Relaxed structures from a DFT study of interstitial Ni at the Ga core of the 30° Shockley partial in GaAs (F-43m)

They can include metastable forms and reference structures, such as a clean host or a free molecule. Learned potentials proposed many of the starting structures, and made any amorphous part.

The defect in the dipole's cell (As288Ga288Ni), relaxed in r2SCAN:
577
Lattice="21.4436 -19.6645 0.9696 20.3312 19.6645 -0.8532 0 0 16.0337" pbc="T T T"
As 12.494 9.408 -0.369
Ga 28.723 10.223 -0.284
As 17.197 6.132 -0.189
As 24.152 6.12 -0.154
Ga 19.518 6.939 -0.155
Ga 26.458 6.934 -0.204
As 19.491 9.392 -0.169
As 26.427 9.386 -0.209
Ga 14.832 10.208 -0.246
Ga 21.807 10.206 -0.16
As 14.868 12.667 -0.234
Ga 24.117 13.478 -0.151
Ga 17.262 3.682 -0.123
Ga 24.219 3.668 -0.1
As 21.808 12.661 -0.125
Ga 17.204 13.467 -0.146
As 17.285 15.917 -0.066
As 24.14 15.932 -0.076
Ga 19.601 16.78 -0.028
As 12.97 -0.455 0.14
Ga 15.215 0.415 0.05
Ga 26.849 -2.861 0.226
As 31.519 -3.634 0.332
Ga 12.986 -2.916 0.287
Ga 10.729 -6.305 0.472
Ga 31.592 -6.099 0.472
As 10.757 -3.896 0.477
As 8.392 -7.008 0.597
Ga 6.102 -2.9 0.721
Ga 33.846 -2.885 0.734
As 6.143 -0.426 0.862
Ga 3.905 0.443 0.969
As 41.231 -0.419 1.096
Ga 38.946 0.44 1.155
As 4.222 2.886 1.206
As 34.177 -0.5 1.289
Ga 6.583 3.688 1.267
As 6.638 6.145 1.367
Ga 34.476 3.754 1.484
As 34.527 6.194 1.542
Ga 8.983 6.932 1.553
Ga 11.326 10.262 1.608
As 11.428 2.811 1.68
As 32.202 2.955 1.682
As 13.69 6.132 1.715
Ga 29.909 6.994 1.674
As 29.891 9.434 1.696
As 9.585 -0.621 1.765
Ga 13.744 3.676 1.794
Ga 27.681 3.675 1.85
As 27.623 6.132 1.791
Ga 16.019 6.946 1.799
As 16.003 9.402 1.776
As 22.963 9.388 1.84
Ga 18.33 10.208 1.834
Ga 25.272 10.2 1.804
As 25.264 12.652 1.835
As 18.434 2.857 1.906
As 25.383 2.853 1.908
Ga 20.747 3.669 1.916
As 20.681 6.121 1.858
Ga 22.994 6.935 1.851
As 18.347 12.663 1.87
Ga 20.664 13.489 1.891
As 23.217 -0.421 2.043
As 30.073 -0.406 1.955
Ga 25.519 0.4 2.005
As 20.715 15.945 1.976
Ga 23.03 16.777 1.959
As 16.277 -0.414 2.111
Ga 11.767 0.398 2.074
Ga 18.575 0.408 2.065
As 18.743 -16.765 2.207
Ga 21.054 -15.945 2.177
As 21.037 -3.685 2.186
Ga 16.407 -2.867 2.215
Ga 23.349 -2.871 2.186
As 21.112 -13.492 2.254
Ga 16.501 -12.666 2.315
Ga 23.431 -12.679 2.262
As 16.501 -10.217 2.338
As 23.449 -10.224 2.288
Ga 18.81 -9.403 2.291
Ga 25.773 -9.413 2.329
As 18.786 -6.951 2.273
As 25.762 -6.957 2.301
Ga 21.098 -6.137 2.254
As 14.115 -3.703 2.306
As 28.033 -3.681 2.275
Ga 30.349 -2.825 2.306
Ga 14.154 -6.157 2.353
Ga 28.087 -6.136 2.369
Ga 9.557 -3.009 2.409
Ga 32.23 0.61 2.413
As 30.448 -10.257 2.476
Ga 11.875 -9.44 2.47
As 11.861 -6.998 2.498
As 32.797 -6.926 2.516
Ga 7.235 -6.202 2.616
Ga 35.161 -6.171 2.732
As 7.252 -3.757 2.67
As 35.026 -3.709 2.733
Ni 35.84 -1.516 2.654
Ga 7.497 0.416 2.748
Ga 37.639 -2.935 2.931
As 2.834 -0.422 2.979
Ga 0.548 0.423 3.038
As 37.888 -0.417 3.165
As 7.798 2.829 3.259
Ga 35.578 0.575 3.506
As 35.628 2.983 3.487
Ga 10.171 3.589 3.606
As 10.165 6.074 3.59
Ga 33.377 6.99 3.567
As 12.495 9.41 3.639
Ga 31.087 3.839 3.683
As 31.051 6.255 3.679
Ga 12.494 6.935 3.693
Ga 28.737 10.222 3.72
As 14.927 2.855 3.841
As 28.843 2.858 3.84
As 17.191 6.125 3.82
Ga 26.466 6.946 3.8
As 19.493 9.391 3.841
As 26.433 9.397 3.797
Ga 14.828 10.222 3.766
Ga 21.81 10.209 3.848
As 14.855 12.688 3.798
As 21.918 2.852 3.93
Ga 17.254 3.672 3.89
Ga 24.221 3.669 3.906
As 24.161 6.123 3.852
Ga 19.514 6.936 3.855
As 21.82 12.667 3.883
Ga 17.192 13.478 3.882
Ga 24.133 13.487 3.857
As 24.185 15.946 3.93
As 26.629 -0.423 4.05
Ga 22.061 0.402 4.038
Ga 28.918 0.376 3.969
As 17.252 15.932 3.99
Ga 19.573 16.78 3.996
As 19.766 -0.417 4.059
Ga 15.057 0.411 4.084
As 22.187 -16.779 4.177
Ga 17.626 -15.935 4.244
Ga 24.516 -15.95 4.187
As 17.575 -3.689 4.215
As 24.521 -3.691 4.214
Ga 19.876 -2.868 4.181
Ga 26.837 -2.867 4.245
As 12.733 -0.434 4.197
As 17.65 -13.483 4.307
As 24.587 -13.495 4.269
Ga 19.961 -12.67 4.269
Ga 26.919 -12.681 4.33
As 19.968 -10.217 4.294
As 26.952 -10.22 4.347
Ga 22.284 -9.405 4.289
As 15.326 -6.962 4.342
As 22.263 -6.953 4.268
Ga 17.629 -6.14 4.279
Ga 24.583 -6.144 4.29
Ga 12.939 -2.883 4.299
As 13.049 -10.239 4.442
Ga 15.348 -9.41 4.354
As 29.303 -6.926 4.397
As 31.642 -3.562 4.384
Ga 29.287 -9.4 4.452
Ga 10.67 -6.141 4.489
Ga 31.635 -6.048 4.482
As 10.637 -3.662 4.501
As 8.384 -6.994 4.605
Ga 6.172 -2.902 4.723
Ga 34.038 -2.811 4.803
As 6.419 -0.437 4.818
Ga 4.093 0.418 4.94
Ga 32.247 0.662 4.897
As 41.16 -0.419 5.14
As 4.252 2.875 5.204
Ga 38.874 0.428 5.251
Ga 6.599 3.68 5.26
As 34.353 -0.399 5.391
As 6.649 6.141 5.363
Ga 34.497 3.789 5.537
As 32.222 2.991 5.647
As 34.533 6.22 5.563
Ga 8.989 6.935 5.553
Ga 11.33 10.263 5.614
As 11.386 2.787 5.712
As 13.678 6.116 5.728
Ga 29.905 7 5.711
As 29.89 9.438 5.715
Ga 13.724 3.652 5.811
Ga 27.673 3.681 5.827
As 27.618 6.136 5.798
Ga 16.011 6.937 5.807
As 15.999 9.396 5.781
As 22.962 9.386 5.848
Ga 18.328 10.203 5.842
Ga 25.271 10.196 5.813
As 25.259 12.646 5.849
As 30.228 -0.348 5.95
As 18.439 2.857 5.911
As 25.377 2.854 5.916
Ga 20.751 3.67 5.923
As 20.684 6.121 5.865
Ga 22.996 6.933 5.855
As 18.35 12.658 5.88
Ga 20.668 13.487 5.895
Ga 18.593 0.408 6.036
Ga 25.484 0.401 6.041
As 20.725 15.944 5.976
Ga 23.04 16.781 5.954
As 16.302 -0.42 6.057
As 23.193 -0.423 6.07
As 18.728 -16.773 6.244
Ga 21.044 -15.947 6.197
As 21.034 -3.685 6.201
Ga 16.408 -2.872 6.207
Ga 23.345 -2.872 6.199
As 21.107 -13.493 6.266
Ga 16.508 -12.656 6.329
Ga 23.426 -12.672 6.273
As 23.452 -10.217 6.297
Ga 18.813 -9.399 6.305
Ga 25.778 -9.404 6.339
As 18.786 -6.948 6.288
As 25.775 -6.946 6.308
Ga 14.159 -6.161 6.347
Ga 21.097 -6.137 6.267
As 14.117 -3.708 6.284
As 28.062 -3.658 6.281
Ga 30.385 -2.783 6.305
Ga 11.626 0.386 6.271
As 16.504 -10.209 6.353
Ga 11.875 -9.444 6.445
As 11.864 -7.003 6.438
Ga 28.104 -6.119 6.373
As 30.452 -10.254 6.482
As 32.79 -6.924 6.529
Ga 7.229 -6.214 6.635
Ga 9.524 -3.008 6.626
As 7.226 -3.774 6.716
Ga 35.129 -6.134 6.761
As 35.171 -3.672 6.838
As 2.881 -0.417 6.919
Ga 7.353 0.436 6.948
Ga 37.52 -2.872 6.956
Ga 0.593 0.422 6.998
As 37.699 -0.414 7.229
As 9.518 -0.614 7.255
As 7.76 2.855 7.287
Ga 35.409 0.462 7.42
As 35.606 2.918 7.51
Ga 10.149 3.607 7.628
As 10.156 6.086 7.601
Ga 33.367 7.008 7.586
As 12.495 9.411 7.646
Ga 31.081 3.732 7.689
As 31.069 6.184 7.685
Ga 12.49 6.938 7.701
Ga 28.724 10.221 7.732
As 14.949 2.853 7.847
As 28.811 2.887 7.843
As 17.198 6.132 7.826
Ga 26.459 6.934 7.811
As 26.428 9.386 7.807
Ga 14.83 10.22 7.772
As 14.855 12.681 7.795
Ga 28.993 0.443 7.916
As 21.914 2.85 7.94
Ga 17.263 3.682 7.893
Ga 24.219 3.669 7.916
As 24.153 6.12 7.862
Ga 19.519 6.939 7.862
As 19.492 9.392 7.85
Ga 21.808 10.206 7.857
As 21.809 12.661 7.894
Ga 17.188 13.489 7.879
Ga 24.118 13.476 7.867
As 24.141 15.931 7.944
As 26.695 -0.41 8.031
As 17.252 15.945 7.967
Ga 19.584 16.779 7.997
As 19.722 -0.415 8.077
Ga 15.216 0.415 8.066
Ga 22.024 0.399 8.056
As 22.2 -16.782 8.18
Ga 24.527 -15.952 8.186
As 17.556 -3.684 8.226
As 24.533 -3.684 8.22
Ga 19.859 -2.866 8.19
Ga 26.852 -2.858 8.246
As 12.971 -0.456 8.157
Ga 17.586 -15.942 8.265
As 17.641 -13.489 8.322
As 24.591 -13.497 8.269
Ga 19.954 -12.676 8.28
Ga 26.925 -12.692 8.332
As 19.969 -10.221 8.303
Ga 22.285 -9.406 8.298
As 22.27 -6.952 8.276
Ga 17.616 -6.136 8.29
Ga 24.59 -6.138 8.295
Ga 12.987 -2.916 8.303
As 26.953 -10.228 8.353
Ga 15.336 -9.407 8.366
As 15.31 -6.956 8.354
As 29.294 -6.933 8.408
As 31.638 -3.581 8.393
As 13.026 -10.211 8.455
Ga 29.285 -9.407 8.46
Ga 10.73 -6.306 8.489
Ga 31.623 -6.063 8.497
As 10.758 -3.897 8.493
As 8.394 -7.01 8.613
Ga 6.103 -2.901 8.739
Ga 33.998 -2.807 8.852
As 6.145 -0.427 8.879
Ga 3.908 0.443 8.988
As 41.231 -0.422 9.121
Ga 38.941 0.412 9.194
As 4.224 2.886 9.224
As 34.162 -0.374 9.348
Ga 6.584 3.689 9.284
As 6.638 6.146 9.384
Ga 34.488 3.754 9.547
As 34.525 6.195 9.567
Ga 8.983 6.932 9.569
Ga 11.328 10.256 9.624
As 11.429 2.81 9.696
As 32.191 2.993 9.701
As 13.691 6.131 9.731
Ga 29.907 6.996 9.696
As 29.891 9.435 9.715
As 9.586 -0.622 9.781
Ga 13.744 3.676 9.809
As 27.621 6.135 9.809
Ga 16.02 6.945 9.813
As 16.003 9.4 9.788
Ga 18.328 10.213 9.849
Ga 25.274 10.199 9.821
As 18.434 2.856 9.922
As 25.38 2.855 9.925
Ga 20.748 3.668 9.933
Ga 27.677 3.679 9.869
As 20.683 6.12 9.874
Ga 22.995 6.934 9.867
As 22.964 9.387 9.857
As 18.341 12.67 9.886
As 25.267 12.65 9.851
Ga 20.661 13.487 9.907
As 30.04 -0.407 9.971
Ga 25.514 0.403 10.022
As 20.709 15.943 9.994
Ga 23.026 16.774 9.976
As 16.277 -0.414 10.128
As 23.214 -0.421 10.059
Ga 11.768 0.397 10.09
Ga 18.576 0.408 10.082
As 18.734 -16.787 10.238
Ga 21.045 -15.956 10.199
As 21.033 -3.686 10.201
Ga 16.407 -2.866 10.232
Ga 23.342 -2.871 10.199
As 21.108 -13.501 10.272
Ga 16.497 -12.664 10.34
Ga 23.428 -12.683 10.279
As 23.449 -10.227 10.305
Ga 18.809 -9.403 10.309
Ga 25.774 -9.414 10.345
As 18.786 -6.951 10.29
As 25.764 -6.957 10.316
Ga 21.097 -6.138 10.27
As 14.115 -3.702 10.323
As 28.045 -3.678 10.289
Ga 30.368 -2.822 10.322
As 16.5 -10.215 10.357
Ga 14.154 -6.155 10.371
Ga 28.09 -6.134 10.384
Ga 9.559 -3.01 10.425
Ga 32.164 0.654 10.411
As 30.449 -10.257 10.493
Ga 11.874 -9.437 10.493
As 11.86 -6.995 10.517
As 32.792 -6.933 10.538
Ga 7.237 -6.204 10.633
As 7.255 -3.758 10.687
Ga 35.135 -6.151 10.76
As 35.189 -3.694 10.834
Ga 7.5 0.415 10.764
Ga 37.546 -2.892 10.954
As 2.837 -0.425 10.995
Ga 0.552 0.42 11.058
As 37.794 -0.439 11.177
Ga 35.51 0.359 11.3
As 7.799 2.828 11.275
As 35.618 2.852 11.495
Ga 10.172 3.588 11.622
As 10.165 6.072 11.606
Ga 33.377 6.988 11.592
Ga 31.083 3.843 11.715
As 31.05 6.258 11.703
Ga 12.494 6.93 11.709
As 12.495 9.403 11.655
Ga 28.737 10.221 11.74
As 17.192 6.124 11.835
Ga 26.466 6.946 11.819
As 26.433 9.398 11.816
Ga 14.829 10.213 11.78
As 14.849 12.672 11.804
As 14.927 2.855 11.858
As 21.918 2.852 11.948
As 28.839 2.86 11.859
Ga 17.255 3.671 11.906
Ga 24.221 3.669 11.925
As 24.16 6.123 11.87
Ga 19.515 6.935 11.869
As 19.494 9.389 11.852
Ga 21.81 10.208 11.864
As 21.821 12.665 11.897
Ga 17.179 13.488 11.893
Ga 24.134 13.485 11.872
As 24.188 15.945 11.943
Ga 28.906 0.379 11.994
As 17.226 15.944 11.999
Ga 19.558 16.774 12.013
As 19.766 -0.417 12.077
As 26.62 -0.424 12.067
Ga 15.057 0.411 12.101
Ga 22.061 0.402 12.056
As 22.186 -16.783 12.196
Ga 24.515 -15.952 12.204
As 17.574 -3.689 12.232
As 24.512 -3.695 12.224
Ga 19.874 -2.869 12.198
Ga 26.824 -2.87 12.249
As 12.733 -0.434 12.214
Ga 17.578 -15.965 12.26
As 17.639 -13.505 12.323
As 24.584 -13.498 12.286
Ga 19.948 -12.683 12.284
Ga 26.916 -12.685 12.347
As 19.962 -10.227 12.31
Ga 22.278 -9.412 12.304
As 22.259 -6.958 12.283
Ga 17.629 -6.14 12.296
Ga 24.579 -6.148 12.303
Ga 12.94 -2.883 12.317
As 26.948 -10.224 12.363
Ga 15.346 -9.408 12.372
As 15.325 -6.961 12.359
As 29.293 -6.936 12.414
As 31.647 -3.586 12.398
As 13.048 -10.24 12.462
Ga 29.283 -9.408 12.47
Ga 10.67 -6.14 12.507
Ga 31.623 -6.068 12.502
As 10.637 -3.66 12.519
As 8.385 -6.995 12.623
Ga 6.174 -2.902 12.737
Ga 34.033 -2.851 12.843
As 6.422 -0.439 12.834
Ga 32.252 0.638 12.892
Ga 4.096 0.416 12.955
As 41.157 -0.425 13.151
Ga 38.867 0.409 13.234
As 4.252 2.873 13.22
As 34.374 -0.444 13.316
Ga 6.599 3.677 13.276
As 6.647 6.137 13.38
Ga 34.512 3.741 13.521
As 34.535 6.185 13.573
Ga 8.987 6.928 13.57
Ga 11.326 10.25 13.631
As 11.386 2.787 13.728
As 32.227 2.967 13.663
As 13.678 6.114 13.745
Ga 29.905 6.998 13.735
As 29.89 9.437 13.736
Ga 13.724 3.651 13.828
Ga 27.672 3.68 13.848
As 27.618 6.136 13.818
Ga 16.011 6.932 13.823
As 16.001 9.389 13.795
Ga 25.27 10.196 13.831
As 18.439 2.857 13.928
As 25.376 2.853 13.935
Ga 20.75 3.669 13.94
As 20.683 6.121 13.881
Ga 22.995 6.933 13.873
As 22.961 9.386 13.865
Ga 18.329 10.199 13.853
As 25.258 12.646 13.866
As 18.353 12.653 13.881
Ga 20.669 13.485 13.908
As 30.229 -0.359 13.959
As 20.729 15.942 13.983
Ga 23.042 16.781 13.964
As 16.302 -0.42 14.074
As 23.193 -0.424 14.089
Ga 18.593 0.408 14.054
Ga 25.485 0.399 14.063
As 18.717 -16.79 14.248
Ga 21.032 -15.956 14.21
As 21.034 -3.687 14.217
Ga 16.408 -2.872 14.225
Ga 23.344 -2.874 14.214
As 21.1 -13.501 14.281
Ga 16.5 -12.663 14.339
Ga 23.42 -12.678 14.289
As 23.445 -10.224 14.312
Ga 18.809 -9.404 14.32
As 18.784 -6.952 14.304
As 25.764 -6.954 14.323
Ga 21.095 -6.139 14.283
As 14.117 -3.708 14.302
As 28.032 -3.67 14.279
Ga 30.342 -2.798 14.293
Ga 11.626 0.386 14.288
As 16.501 -10.214 14.367
Ga 25.771 -9.411 14.355
Ga 14.159 -6.16 14.364
Ga 28.09 -6.13 14.387
As 30.448 -10.263 14.5
Ga 11.874 -9.443 14.463
As 11.864 -7.002 14.456
As 32.783 -6.942 14.546
Ga 9.523 -3.007 14.643
Ga 7.228 -6.214 14.652
As 7.226 -3.774 14.733
Ga 35.126 -6.163 14.768
As 35.165 -3.713 14.856
As 2.881 -0.417 14.931
Ga 37.514 -2.88 14.992
Ga 0.592 0.419 15.011
Ga 7.352 0.436 14.965
As 37.709 -0.422 15.233
As 9.517 -0.614 15.273
As 7.759 2.855 15.305
Ga 35.403 0.401 15.393
As 35.604 2.873 15.513
Ga 10.149 3.606 15.645
As 10.155 6.084 15.618
Ga 33.37 6.996 15.59
Ga 31.092 3.713 15.704
As 31.073 6.17 15.703
Ga 12.489 6.936 15.719
Ga 29.008 0.433 15.936
As 14.949 2.853 15.865
As 28.816 2.879 15.859
As 26.704 -0.412 16.049
As 21.913 2.85 15.958
As 19.722 -0.416 16.094
Ga 22.024 0.398 16.075
As 22.198 -16.784 16.192
Ga 24.524 -15.956 16.2
As 17.557 -3.685 16.243
As 24.531 -3.686 16.236
Ga 19.862 -2.867 16.207
Ga 17.575 -15.953 16.268
As 17.636 -13.497 16.329
As 24.586 -13.502 16.285
Ga 19.949 -12.68 16.294
Ga 26.919 -12.7 16.348
As 19.966 -10.225 16.318
Ga 22.282 -9.408 16.315
As 22.267 -6.954 16.292
Ga 17.617 -6.138 16.306
Ga 24.587 -6.14 16.313
As 26.942 -10.239 16.369
Ga 15.336 -9.41 16.38
As 15.31 -6.958 16.37
As 29.27 -6.958 16.422
As 13.027 -10.219 16.467
Ga 29.272 -9.425 16.476
